Relaxed surfaces of VFe4Co (P3m1)

Miller indices refer to the conventional cell with roughly a = 4.1 Å, c = 5.0 Å. A slab's termination, or an adsorbate's site, needn't be the most stable one. Unless it was free, the lattice is the bulk crystal's, which may come from another functional.

A (0001) slab (3 Co, 12 Fe and 3 V atoms, net moment 29.7 μB), relaxed in r2SCAN with the first 6 atoms held:
18
Lattice="4.066 0 0 -2.033 3.5213 0 0 0 28.6441" pbc="T T F"
V 0 0 12.265
Fe 0 2.348 13.137
Fe 2.033 1.174 13.928
Fe 0 0 14.764
Co 0 2.348 15.589
Fe 2.033 1.174 16.379
V 0 0 7.338
Fe 0 2.348 8.221
Fe 2.033 1.174 8.917
Fe 0 0 9.741
Co 0 2.348 10.613
Fe 2.033 1.174 11.405
V 0 0 17.251
Fe 0 2.348 18.101
Fe 2.033 1.174 18.896
Fe 0 0 19.886
Co 0 2.348 20.459
Fe 2.033 1.174 21.211

A (01-12) slab (6 Co, 24 Fe and 6 V atoms, net moment 60.7 μB), relaxed in r2SCAN with the first 12 atoms held:
36
Lattice="4.066 0 0 0 8.6284 0 0 0 24.7985" pbc="T T F"
Fe 2.033 7.209 11.349
Fe 2.033 1.437 11.377
Co 0 2.871 11.382
Fe 2.033 4.286 11.415
V 0 5.747 11.382
Fe 0 8.624 11.381
Fe 0 1.455 13.383
Fe 2.033 2.87 13.416
Fe 0 4.311 13.411
Co 2.033 5.746 13.416
Fe 0 7.16 13.45
V 2.033 8.622 13.417
V 0 0 7.266
Fe 2.033 1.499 7.34
Fe 0 2.905 7.289
Fe 2.033 4.367 7.313
Co 0 5.731 7.442
Fe 2.033 7.103 7.372
V 2.033 2.879 9.338
Fe 0 4.32 9.338
Fe 0 7.206 9.327
Co 2.033 8.621 9.328
Fe 0 1.4 9.359
Fe 2.033 5.745 9.368
V 0 2.867 15.432
Fe 2.033 4.341 15.432
Fe 2.033 1.401 15.469
Fe 0 5.75 15.462
Fe 2.033 7.179 15.472
Co 0 8.627 15.452
Co 2.033 2.844 17.369
Fe 0 7.257 17.408
Fe 2.033 0.027 17.517
Fe 0 1.442 17.47
Fe 0 4.224 17.478
V 2.033 5.738 17.519

A (11-20) slab (5 Co, 20 Fe and 5 V atoms, net moment 50.4 μB), relaxed in r2SCAN:
30
Lattice="4.9851 0 0 0 7.0426 0 0 0 22.692" pbc="T T F"
Fe 0.863 1.156 7.298
Fe 2.49 3.493 7.336
V 4.975 3.521 7.269
Fe 1.673 5.861 7.271
Fe 4.132 5.913 7.307
Co 3.323 1.169 7.391
Fe 1.653 2.344 9.317
Fe 4.112 2.358 9.314
Fe 0.864 4.692 9.296
Co 3.321 4.705 9.307
V 0.01 7.041 9.323
Fe 2.498 7.04 9.328
Fe 0.869 1.177 11.346
Co 3.325 1.181 11.346
Fe 2.494 3.523 11.346
V 4.984 3.528 11.346
Fe 1.658 5.86 11.346
Fe 4.11 5.869 11.346
Fe 1.653 2.344 13.375
Fe 4.112 2.358 13.378
Fe 0.864 4.692 13.396
Co 3.321 4.705 13.385
V 0.01 7.041 13.369
Fe 2.498 7.04 13.364
Co 3.323 1.169 15.301
Fe 0.863 1.156 15.394
Fe 2.49 3.493 15.356
V 4.975 3.521 15.423
Fe 1.673 5.861 15.421
Fe 4.132 5.913 15.385

A (10-10) slab (3 Co, 12 Fe and 3 V atoms, net moment 30.7 μB), relaxed in r2SCAN with the first 6 atoms held:
18
Lattice="4.066 0 0 0 4.9851 0 0 0 23.9501" pbc="T T F"
Fe 2.033 2.498 10.801
V 2.033 4.984 10.801
Fe 0 0.87 11.975
Co 0 3.322 11.975
Fe 2.033 1.661 13.149
Fe 2.033 4.112 13.149
V 0 4.89 7.347
Fe 0 2.413 7.415
Fe 2.033 0.892 8.394
Co 2.033 3.317 8.451
Fe 0 1.657 9.642
Fe 0 4.119 9.617
V 0 0.012 14.304
Fe 0 2.509 14.313
Fe 2.033 0.876 15.522
Co 2.033 3.35 15.507
Fe 0 1.781 16.559
Fe 0 4.3 16.56

A (01-11) slab (4 Co, 16 Fe and 4 V atoms, net moment 40.8 μB), relaxed in r2SCAN with the first 10 atoms held:
24
Lattice="4.066 0 0 -2.033 6.1034 0 0 0 25.6086" pbc="T T F"
Fe 2.033 4.743 10.658
Fe 2.033 0 11.135
Co 0 1.351 11.617
Fe 2.033 2.673 12.12
V 0 4.062 12.576
Fe 2.033 5.451 13.032
Fe 2.033 0.671 13.534
Fe 0 2.031 14.011
Co 2.033 3.382 14.494
Fe 0 4.705 14.996
Fe 2.033 1.334 7.478
Fe 0 2.764 7.792
Fe 2.033 4.136 8.281
Co 0 5.386 8.819
Fe 0 0.606 9.132
V 2.033 2.042 9.699
Fe 0 3.397 10.181
V 0 0.016 15.434
Fe 2.033 1.413 15.944
Fe 0 2.74 16.503
Fe 2.033 4.096 16.895
Co 0 5.402 17.257
Fe 0 0.551 17.782
V 2.033 1.994 18.274

A (10-11) slab (4 Co, 16 Fe and 4 V atoms, net moment 41.1 μB), relaxed in r2SCAN with the first 12 atoms held:
24
Lattice="4.066 0 0 2.033 6.1034 0 0 0 24.6499" pbc="T T F"
Co 4.066 0.005 10.156
V 2.033 2.039 10.156
Fe 4.066 4.074 10.157
Fe 4.066 2.074 11.618
Fe 2.033 4.08 11.598
Fe 4.066 6.076 11.571
V 4.066 0.008 13.032
Fe 2.033 2.043 13.033
Co 4.066 4.077 13.032
Fe 2.033 4.045 14.447
Fe 2.033 0.042 14.494
Fe 4.066 2.049 14.474
Fe 4.066 0.214 7.285
V 4.066 3.983 7.267
Co 2.033 1.925 7.441
Fe 4.066 2.055 8.712
Fe 2.033 4.117 8.659
Fe 4.066 6.076 8.692
Fe 4.066 0.004 15.928
V 4.066 4.082 15.94
Co 2.033 2.046 15.955
Fe 4.066 1.959 17.257
Fe 2.033 4.244 17.386
Fe 4.066 6.054 17.353

A (10-12) slab (6 Co, 24 Fe and 6 V atoms, net moment 62 μB), relaxed in r2SCAN with the first 12 atoms held:
36
Lattice="4.066 0 0 0 8.6284 0 0 0 26.0891" pbc="T T F"
Co 2.033 3.842 11.349
Fe 0 8.179 11.382
Fe 2.033 1.449 12.032
V 0 5.76 12.027
Fe 0 3.34 12.672
Fe 2.033 7.678 12.706
Co 0 0.968 13.383
Fe 2.033 5.305 13.416
V 2.033 2.886 14.061
Fe 0 7.203 14.066
Fe 2.033 0.466 14.706
Fe 0 4.804 14.74
Co 2.033 1.052 7.449
Fe 0 5.424 7.409
V 0 2.867 7.925
Fe 2.033 7.219 7.978
Fe 0 0.43 8.605
Fe 2.033 4.831 8.606
Fe 2.033 2.438 9.333
Co 0 6.73 9.324
Fe 0 4.311 9.976
V 2.033 8.624 9.999
Fe 0 1.92 10.67
Fe 2.033 6.213 10.659
Fe 0 2.441 15.431
Co 2.033 6.725 15.415
V 0 0.018 16.097
Fe 2.033 4.357 16.121
Fe 2.033 1.928 16.766
Fe 0 6.202 16.764
Co 0 3.798 17.456
Fe 2.033 8.215 17.492
Fe 0 1.45 18.119
V 2.033 5.787 18.132
Fe 2.033 3.289 18.651
Fe 0 7.643 18.704

A (10-14) slab (9 Co, 36 Fe and 9 V atoms, net moment 92.4 μB), relaxed in r2SCAN with the first 18 atoms held:
54
Lattice="4.066 0 0 0 14.9413 0 0 0 24.0354" pbc="T T F"
Fe 0 0.005 10.844
Fe 0 2.497 10.849
Co 0 4.985 10.843
Fe 0 7.461 10.805
V 0 9.965 10.843
Fe 0 12.469 10.881
Co 2.033 1.665 12.018
Fe 2.033 4.142 11.979
V 2.033 6.646 12.018
Fe 2.033 11.626 12.019
Fe 2.033 14.118 12.024
Fe 2.033 9.149 12.056
Fe 0 0.822 13.154
V 0 3.326 13.193
Fe 0 5.83 13.231
Fe 0 8.307 13.193
Fe 0 10.799 13.199
Co 0 13.287 13.193
Fe 2.033 2.539 7.408
V 2.033 5.098 7.394
Fe 2.033 7.643 7.447
Fe 2.033 10.069 7.389
Fe 2.033 12.569 7.417
Co 2.033 0.052 7.532
Fe 0 14.06 8.427
V 0 1.639 8.467
Fe 0 4.151 8.498
Fe 0 6.67 8.465
Fe 0 9.129 8.461
Co 0 11.616 8.485
Fe 2.033 10.779 9.644
Fe 2.033 0.835 9.73
Fe 2.033 3.32 9.665
Fe 2.033 5.821 9.656
Co 2.033 8.311 9.68
V 2.033 13.267 9.686
Fe 2.033 4.985 14.345
Fe 2.033 12.46 14.322
V 2.033 0.02 14.379
Fe 2.033 2.495 14.351
Fe 2.033 7.485 14.396
Co 2.033 9.974 14.366
Co 0 6.624 15.546
Fe 0 9.112 15.528
Fe 0 1.682 15.576
Fe 0 4.198 15.614
V 0 11.645 15.579
Fe 0 14.159 15.58
Co 2.033 3.231 16.487
Fe 2.033 5.658 16.59
Fe 2.033 10.724 16.634
Fe 2.033 0.781 16.651
V 2.033 8.182 16.665
Fe 2.033 13.224 16.659

A (12-32) slab (9 Co, 36 Fe and 9 V atoms, net moment 92 μB), relaxed in r2SCAN with the first 18 atoms held:
54
Lattice="6.4331 0 0 1.2932 9.4504 0 0 0 23.9905" pbc="T T F"
Fe 5.79 0.525 10.818
Fe 3.857 2.098 10.821
Fe 1.959 3.69 10.802
V 6.432 5.248 10.821
Fe 4.472 6.806 10.84
Co 2.575 8.398 10.821
Fe 1.894 1.03 12.014
Co 6.43 2.622 11.995
Fe 4.505 4.2 11.992
Fe 2.572 5.773 11.995
Fe 7.107 7.364 11.976
V 5.147 8.922 11.995
Fe 4.529 1.589 13.15
V 2.569 3.147 13.169
Fe 7.042 4.705 13.188
Co 5.145 6.297 13.169
Fe 3.22 7.874 13.166
Fe 7.721 9.447 13.169
V 5.243 3.582 7.342
Fe 2.684 0.5 7.38
Fe 0.746 1.982 7.405
Fe 3.208 5.171 7.399
Fe 5.957 8.375 7.387
Co 1.306 6.755 7.52
Fe 1.273 4.193 8.44
Fe 5.77 5.787 8.403
V 3.856 7.358 8.425
Co 5.15 1.038 8.482
Fe 3.233 2.644 8.454
Fe 1.89 8.926 8.453
Fe 3.24 0.016 9.633
Fe 5.748 3.141 9.648
Co 3.849 4.728 9.647
V 1.293 1.579 9.664
Fe 1.94 6.288 9.674
Fe 6.437 7.865 9.655
Co 2.562 0.525 14.34
Fe 0.651 2.09 14.337
Fe 5.151 3.665 14.34
Fe 3.259 5.268 14.333
V 1.292 6.825 14.329
Fe 5.74 8.378 14.329
Co 1.286 4.206 15.5
V 5.152 1.043 15.564
Fe 3.212 2.618 15.556
Fe 5.796 5.746 15.55
Fe 3.86 7.336 15.566
Fe 1.976 8.912 15.556
Co 6.347 7.894 16.485
Fe 3.113 0.012 16.594
Fe 1.271 1.643 16.632
Fe 5.809 3.257 16.568
V 3.767 4.801 16.632
Fe 1.764 6.362 16.604

A (10-13) slab (7 Co, 28 Fe and 7 V atoms, net moment 71.5 μB), relaxed in r2SCAN with the first 16 atoms held:
42
Lattice="4.066 0 0 2.033 11.681 0 0 0 24.7932" pbc="T T F"
V 4.066 2.127 10.499
Fe 2.033 11.313 10.713
Co 2.033 8.853 11.001
Fe 2.033 6.378 11.257
Fe 2.033 3.898 11.502
Fe 2.033 1.437 11.788
V 4.066 10.623 12.002
Fe 4.066 8.129 12.216
Co 4.066 5.668 12.503
Fe 4.066 3.193 12.759
Fe 4.066 0.714 13.005
Fe 2.033 9.934 13.291
V 2.033 7.439 13.505
Fe 2.033 4.944 13.719
Co 2.033 2.484 14.006
Fe 2.033 0.009 14.262
Fe 4.066 11.217 7.367
V 4.066 8.664 7.568
Fe 4.066 6.096 7.821
Co 4.066 3.602 8.166
Fe 4.066 1.115 8.266
Fe 2.033 10.34 8.447
Fe 2.033 7.807 8.748
V 2.033 5.295 8.968
Fe 2.033 2.776 9.155
Co 2.033 0.378 9.515
Fe 4.066 9.571 9.739
Fe 4.066 7.085 9.99
Fe 4.066 4.608 10.296
Fe 4.066 9.207 14.484
Fe 4.066 6.73 14.754
V 4.066 4.268 15.009
Fe 4.066 1.735 15.236
Co 2.033 10.955 15.494
Fe 2.033 8.56 15.826
Fe 2.033 6.059 16.048
Fe 2.033 3.607 16.287
V 2.033 1.089 16.501
Fe 4.066 10.172 16.617
Co 4.066 7.718 16.79
Fe 4.066 5.274 17.219
Fe 4.066 2.817 17.389

A (11-21) slab (6 Co, 24 Fe and 6 V atoms, net moment 61.3 μB), relaxed in r2SCAN with the first 14 atoms held:
36
Lattice="6.4331 0 0 2.5781 5.8938 0 0 0 25.5259" pbc="T T F"
Fe 3.187 0.682 10.716
V 7.725 5.053 11.045
Fe 3.252 3.53 11.374
Fe 5.151 1.966 11.673
Fe 0.651 0.425 11.989
Co 5.153 4.773 12.3
Fe 7.05 3.209 12.598
V 2.577 1.686 12.927
Fe 4.537 0.163 13.257
Fe 2.581 4.493 13.555
Fe 4.514 2.952 13.871
Co 6.438 1.406 14.183
Fe 4.48 5.735 14.481
V 6.44 4.212 14.81
V 6.125 0.195 7.391
Fe 4.472 4.522 7.664
Fe 6.457 2.859 7.929
Fe 1.885 1.26 8.284
Co 6.399 5.578 8.594
Fe 1.913 4.053 8.804
V 3.884 2.52 9.08
Fe 5.812 1.015 9.52
Fe 3.849 5.336 9.782
Fe 5.805 3.784 10.099
Co 1.296 2.256 10.42
Fe 1.956 2.689 15.135
Fe 3.865 1.118 15.442
Fe 8.393 5.484 15.714
Co 3.87 3.929 16.06
Fe 5.742 2.412 16.418
V 1.307 0.874 16.738
Fe 5.815 5.164 17.05
Fe 7.765 3.629 17.325
Fe 3.353 2.103 17.57
Co 5.179 0.446 17.746
Fe 3.237 4.799 18.14

A (11-22) slab (7 Co, 28 Fe and 7 V atoms, net moment 72.2 μB), relaxed in r2SCAN with the first 14 atoms held:
42
Lattice="6.4331 0 0 0 7.0426 0 0 0 25.0635" pbc="T T F"
Fe 3.252 1.174 10.982
Co 0.005 4.695 10.956
Fe 0.617 2.348 11.456
Fe 3.866 5.869 11.482
V 1.292 0 12.006
Fe 4.514 3.521 12.01
Co 5.153 1.174 12.532
Fe 1.967 4.695 12.557
Fe 5.765 5.869 13.031
Fe 2.581 2.348 13.057
Fe 3.229 0 13.586
V 0.007 3.521 13.582
Fe 0.683 1.174 14.133
Co 3.868 4.695 14.107
V 5.101 3.824 7.347
Fe 1.833 0.031 7.387
Fe 5.89 1.241 7.88
Co 2.536 4.726 7.945
Fe 3.166 2.375 8.299
Fe 0.036 5.873 8.338
Fe 0.665 3.512 8.822
V 3.889 7.035 8.769
Co 1.304 1.187 9.383
Fe 4.539 4.704 9.431
Fe 5.153 2.346 9.883
Fe 1.911 5.867 9.909
V 2.577 3.501 10.438
Fe 5.79 7.04 10.443
Fe 4.481 2.363 14.615
Fe 1.298 5.877 14.624
V 5.157 0.004 15.157
Fe 1.952 3.52 15.165
Co 2.582 1.161 15.688
Fe 5.816 4.694 15.683
Fe 6.429 2.34 16.243
Fe 3.162 5.892 16.258
V 3.858 3.51 16.747
Fe 0.715 7.027 16.744
Co 1.247 4.645 17.124
Fe 4.514 1.072 17.229
Fe 1.921 2.261 17.652
Fe 5.246 5.791 17.676

A (02-21) slab (14 Co, 56 Fe and 14 V atoms, net moment 142.7 μB), relaxed in r2SCAN with the first 30 atoms held:
84
Lattice="4.066 0 0 0 21.1477 0 0 0 26.208" pbc="T T F"
Fe 2.033 3.521 11.444
V 0 7.045 11.444
Co 2.033 10.57 11.444
Fe 0 14.095 11.444
V 2.033 17.618 11.444
Co 0 21.143 11.444
Fe 2.033 1.132 12.287
Fe 0 4.7 12.272
Fe 2.033 8.257 12.26
Fe 0 11.705 12.287
Fe 2.033 15.274 12.272
Fe 0 18.831 12.26
V 0 2.344 13.104
Co 2.033 5.869 13.104
Fe 0 9.394 13.104
V 2.033 12.918 13.104
Co 0 16.443 13.104
Fe 2.033 19.968 13.104
Fe 0 0 13.932
Fe 2.033 3.557 13.921
Fe 0 7.005 13.948
Fe 2.033 10.574 13.932
Fe 0 14.13 13.921
Fe 2.033 17.579 13.948
Co 2.033 1.168 14.764
Fe 0 4.694 14.764
V 2.033 8.217 14.764
Co 0 11.742 14.764
Fe 2.033 15.267 14.764
V 0 18.791 14.764
Fe 2.033 8.346 7.443
Fe 0 18.978 7.448
Fe 2.033 1.101 7.468
Fe 0 2.449 8.105
V 2.033 5.784 8.146
V 0 16.399 8.128
Co 0 9.332 8.292
Fe 2.033 13.011 8.251
Co 2.033 19.98 8.261
Fe 0 0.006 8.857
Fe 0 7.039 8.891
Fe 2.033 17.651 8.885
Fe 2.033 3.493 9.018
Fe 2.033 10.493 8.983
Fe 0 14.15 9.074
V 0 11.739 9.677
V 2.033 1.184 9.802
Co 0 4.669 9.755
Fe 2.033 8.207 9.792
Co 2.033 15.292 9.766
Fe 0 18.814 9.781
Fe 0 2.377 10.609
Fe 2.033 5.821 10.586
Fe 0 9.4 10.647
Fe 2.033 12.957 10.584
Fe 0 16.426 10.586
Fe 2.033 19.985 10.649
Fe 0 2.313 15.575
Fe 2.033 5.872 15.589
Fe 0 9.441 15.627
Fe 2.033 12.876 15.59
Fe 0 16.448 15.598
Fe 2.033 20.01 15.616
Fe 0 0.007 16.44
V 2.033 3.535 16.397
V 0 14.117 16.39
Co 0 7.009 16.463
Fe 2.033 10.577 16.497
Co 2.033 17.581 16.47
Fe 2.033 8.205 17.158
Fe 0 11.753 17.228
Fe 0 18.791 17.162
Fe 0 4.751 17.292
Fe 2.033 15.297 17.304
Fe 2.033 1.147 17.371
Co 2.033 12.933 17.944
Co 0 2.397 17.954
Fe 2.033 5.928 18.049
V 0 9.354 18.047
Fe 0 16.523 18.052
V 2.033 19.881 18.099
Fe 2.033 3.461 18.732
Fe 0 14.058 18.717
Fe 0 0.181 18.778

A (20-21) slab (7 Co, 28 Fe and 7 V atoms, net moment 72.1 μB), relaxed in r2SCAN with the first 16 atoms held:
42
Lattice="4.066 0 0 2.033 10.5738 0 0 0 25.8911" pbc="T T F"
V 2.033 3.527 10.863
Fe 4.066 7.797 11.127
Co 4.066 1.569 11.417
Fe 2.033 5.883 11.696
Fe 4.066 10.186 11.971
Fe 4.066 3.958 12.26
V 2.033 8.227 12.524
Fe 2.033 1.923 12.787
Co 4.066 6.27 13.077
Fe 4.066 0.01 13.356
Fe 2.033 4.313 13.631
Fe 4.066 8.658 13.921
V 4.066 2.354 14.184
Fe 2.033 6.624 14.447
Co 2.033 0.397 14.737
Fe 4.066 4.71 15.016
Fe 2.033 0.491 7.353
V 4.066 4.364 7.559
Fe 2.033 9.052 7.848
Co 2.033 2.74 8.225
Fe 4.066 6.919 8.396
Fe 4.066 0.812 8.607
Fe 2.033 5.145 8.875
V 4.066 9.396 9.155
Fe 4.066 3.094 9.503
Co 2.033 7.439 9.703
Fe 2.033 1.173 10.053
Fe 4.066 5.486 10.288
Fe 2.033 9.834 10.611
Fe 2.033 8.998 15.267
Fe 2.033 2.765 15.607
V 4.066 7.052 15.828
Fe 4.066 0.739 16.154
Co 2.033 5.107 16.385
Fe 4.066 9.429 16.661
Fe 4.066 3.173 16.999
Fe 2.033 7.399 17.264
V 2.033 1.218 17.545
Fe 4.066 5.545 17.752
Co 2.033 9.597 17.919
Fe 2.033 3.738 18.236
Fe 4.066 8.016 18.523
